Relaxed surfaces of CdSiAs2 (I-42d)

Miller indices refer to the conventional cell with roughly a = 5.9 Å, c = 11.0 Å. A slab's termination, or an adsorbate's site, needn't be the most stable one. Unless it was free, the lattice is the bulk crystal's, which may come from another functional.

A (110) slab (12 As, 6 Cd and 6 Si atoms), relaxed in r2SCAN:
24
Lattice="6.8859 0 0 -1.7998 6.6465 0 0 0 25.1804" pbc="T T F"
As 2.822 5.961 6.819
As -0.094 2.364 7.397
Cd 2.321 3.546 7.757
Si 6.476 0.06 7.853
As -0.677 5.665 9.254
Cd 1.841 6.607 9.258
Si -0.828 3.291 9.438
As 3.816 2.57 9.696
As 0.371 2.592 11.377
Si 2.628 3.277 11.61
As 2.698 5.645 11.628
Cd -1.705 6.616 11.553
As 3.598 2.322 13.552
Cd -0.805 3.292 13.627
Si 1.728 6.6 13.57
As -0.529 5.915 13.803
As 2.917 5.893 15.484
Si -1.728 6.615 15.742
As 0.222 2.342 15.926
Cd 2.741 3.283 15.923
Si 5.576 3.383 17.327
Cd 3.221 0.223 17.424
As -0.994 5.687 17.783
As 3.721 2.638 18.362

A (102) slab (24 As, 12 Cd and 12 Si atoms), relaxed in r2SCAN:
48
Lattice="5.9179 0 0 0 16.1154 0 0 0 24.746" pbc="T T F"
As 4.391 2.319 6.889
As 4.79 6.023 7.077
As 3.989 14.041 7.084
As 4.329 9.719 7.45
Cd 5.462 0.005 7.697
Cd 5.576 12.09 7.773
Si 5.553 3.963 7.867
Si 5.68 7.939 8.042
Cd 3.127 1.796 9.223
Cd 3.081 5.817 9.182
Si 3.101 13.932 9.215
As 1.641 8.02 9.313
As 1.783 11.937 9.33
As 1.348 3.83 9.437
Si 3.032 9.961 9.405
As 1.564 15.768 9.43
As 4.5 13.969 11.166
As 4.778 1.681 11.338
Si 0.115 15.776 11.325
Si 0.113 3.689 11.45
As 4.518 5.509 11.435
As 4.288 9.787 11.399
Cd 0.118 11.808 11.398
Cd 0.04 7.728 11.468
Cd 2.999 1.55 13.278
As 1.559 3.769 13.311
Si 3.072 5.589 13.296
Cd 3.077 13.586 13.348
As 1.329 15.606 13.347
As 1.819 7.597 13.408
Si 3.074 9.617 13.421
As 1.541 11.424 13.58
As 4.307 5.449 15.309
As 4.523 9.626 15.316
Si 0.073 15.432 15.341
As 4.6 1.258 15.433
As 4.742 13.456 15.416
Cd 0.168 7.482 15.523
Si 0.142 11.462 15.531
Cd 0.122 3.461 15.564
Si 2.721 1.339 16.704
Si 2.594 5.315 16.879
Cd 2.503 9.273 17.049
Cd 2.617 13.304 16.973
As 1.37 15.675 17.296
As 1.831 3.255 17.669
As 1.03 11.353 17.662
As 1.432 6.959 17.857

A (101) slab (24 As, 12 Cd and 12 Si atoms), relaxed in r2SCAN with the first 22 atoms held:
48
Lattice="6.8859 0 0 -1.7998 10.6874 0 0 0 29.9945" pbc="T T F"
Cd 4.343 1.21 11.744
Cd 0 6.554 11.744
As 3.36 3.582 12.395
As -0.983 8.925 12.395
Cd 0.9 2.849 13.045
Cd 3.443 8.192 13.045
As -0.289 5.053 13.907
As 2.254 10.397 13.907
Si 4.343 4.487 14.347
Si 0 9.831 14.347
As 0.611 1.082 14.997
As 3.154 6.426 14.997
Si 5.243 0.782 15.648
Si 0.9 6.126 15.648
As 4.26 2.888 16.088
As -0.083 8.232 16.088
Cd 1.8 2.42 16.949
Cd 4.343 7.764 16.949
As 0.817 4.792 17.6
As 3.36 10.136 17.6
Cd 5.243 4.059 18.25
Cd 0.9 9.403 18.25
As 1.826 6.71 7.485
Cd 5.342 1.217 8.243
Cd -0.637 7.234 8.204
As 2.074 4.331 8.42
As 4.659 9.319 8.597
Si -0.146 3.311 9.055
Si 2.506 8.342 9.189
As 1.4 10.467 9.579
As 5.549 5.222 9.788
Si 3.308 4.937 10.437
Si -0.877 10.282 10.399
As 0.007 1.74 10.896
As 2.464 6.997 11.066
As 3.957 6.263 18.96
As 1.608 0.99 19.107
Si 6.282 0.266 19.576
Si 1.775 5.726 19.567
As 5.133 2.241 20.206
As 0.431 7.567 20.402
Si 4.909 7.203 20.853
Si 2.925 1.714 20.991
As 2.17 4.165 21.449
As 4.36 9.475 21.454
Cd 1.693 9.762 21.492
Cd -0.638 4.084 21.826
As 4.137 5.58 22.549

A (103) slab (32 As, 16 Cd and 16 Si atoms), relaxed in r2SCAN with the first 26 atoms held:
64
Lattice="5.9179 0 0 0 20.8522 0 0 0 26.7958" pbc="T T F"
As 1.479 4.99 11.196
As 4.438 15.416 11.196
Cd 2.959 7.171 11.458
Cd 0 17.597 11.458
As 1.24 9.147 11.846
As 4.199 19.573 11.846
Cd 0 0.698 12.234
Cd 2.959 11.124 12.234
As 4.438 2.879 12.496
As 1.479 13.305 12.496
Si 0 4.651 13.01
Si 2.959 15.077 13.01
As 4.678 6.628 13.398
As 1.719 17.054 13.398
Si 0 8.605 13.786
Si 2.959 19.031 13.786
As 4.438 10.377 14.3
As 1.479 20.803 14.3
Cd 2.959 2.132 14.562
Cd 0 12.558 14.562
As 1.24 4.109 14.95
As 4.199 14.535 14.95
Cd 2.959 6.085 15.338
Cd 0 16.511 15.338
As 1.479 8.266 15.6
As 4.438 18.692 15.6
As 2.27 5.638 7.476
As 1.423 9.648 7.959
As 4.257 20.367 7.976
Si 2.74 7.743 8.383
As 3.853 3.942 8.526
As 0.94 14.062 8.472
Si 5.261 18.288 8.543
Cd 5.6 1.604 8.685
Cd 2.533 11.991 8.736
Cd 0.064 5.403 9.007
As 1.524 18.329 9.292
Cd 2.584 15.847 9.376
As 4.707 7.723 9.486
Si 0.035 9.672 9.891
Si 2.926 20.166 9.895
As 4.675 11.628 10.245
As 1.723 1.322 10.317
Si 0.053 13.624 10.587
Si 2.997 3.312 10.662
Si 0.038 20.37 16.134
Si 3.012 10.058 16.209
As 4.682 1.508 16.479
As 1.716 12.054 16.551
Si 5.885 3.516 16.901
Si 2.994 14.01 16.904
As 1.748 15.959 17.31
Cd 5.543 7.834 17.42
As 4.483 5.353 17.504
Cd 3.022 18.279 17.789
Cd 2.641 1.225 18.11
Cd 5.492 11.691 18.06
Si 2.302 5.394 18.253
As 3.899 9.62 18.323
As 0.894 19.74 18.27
Si 5.699 15.939 18.412
As 1.298 3.315 18.82
As 4.382 14.034 18.837
As 5.228 18.044 19.32
